Relaxed structures: Ti3Co3RuAl

In Ti3Co3RuAl, every Ru atom was replaced by Rh or Ir. Each began in the structure of Ti3Co3RuAl, and the atoms and the lattice relaxed within its symmetry.

Ti3Co3RhAl (C2221), spin-polarized, relaxed in PBEsol:
{"group": "C222_1", "cell": {"a": 5.944, "b": 11.814, "c": 5.881}, "sites": [["Al", "4a", 0.2407, 0.5, 0.5], ["Co", "4b", 0, 0.1253, 0.75], ["Co", "4b", 0, 0.3707, 0.75], ["Co", "4b", 0, 0.3724, 0.25], ["Rh", "4b", 0, 0.1227, 0.25], ["Ti", "4a", 0.2384, 0.5, 0], ["Ti", "8c", 0.2486, 0.2542, 0.4977]]}

Ti3Co3IrAl (C2221), spin-polarized, relaxed in PBEsol:
{"group": "C222_1", "cell": {"a": 5.935, "b": 11.868, "c": 5.911}, "sites": [["Al", "4a", 0.2401, 0.5, 0.5], ["Co", "4b", 0, 0.1233, 0.75], ["Co", "4b", 0, 0.3725, 0.75], ["Co", "4b", 0, 0.3727, 0.25], ["Ir", "4b", 0, 0.1245, 0.25], ["Ti", "4a", 0.2388, 0.5, 0], ["Ti", "8c", 0.2477, 0.2544, 0.497]]}

Ti3Co3IrAl (C2221), spin-polarized, relaxed in HSE06:
{"group": "C222_1", "cell": {"a": 6.026, "b": 12.029, "c": 6.025}, "sites": [["Al", "4a", 0.2443, 0.5, 0.5], ["Co", "4b", 0, 0.1237, 0.75], ["Co", "4b", 0, 0.3725, 0.25], ["Co", "4b", 0, 0.3728, 0.75], ["Ir", "4b", 0, 0.1268, 0.25], ["Ti", "4a", 0.2419, 0.5, 0], ["Ti", "8c", 0.2473, 0.2551, 0.4975]]}
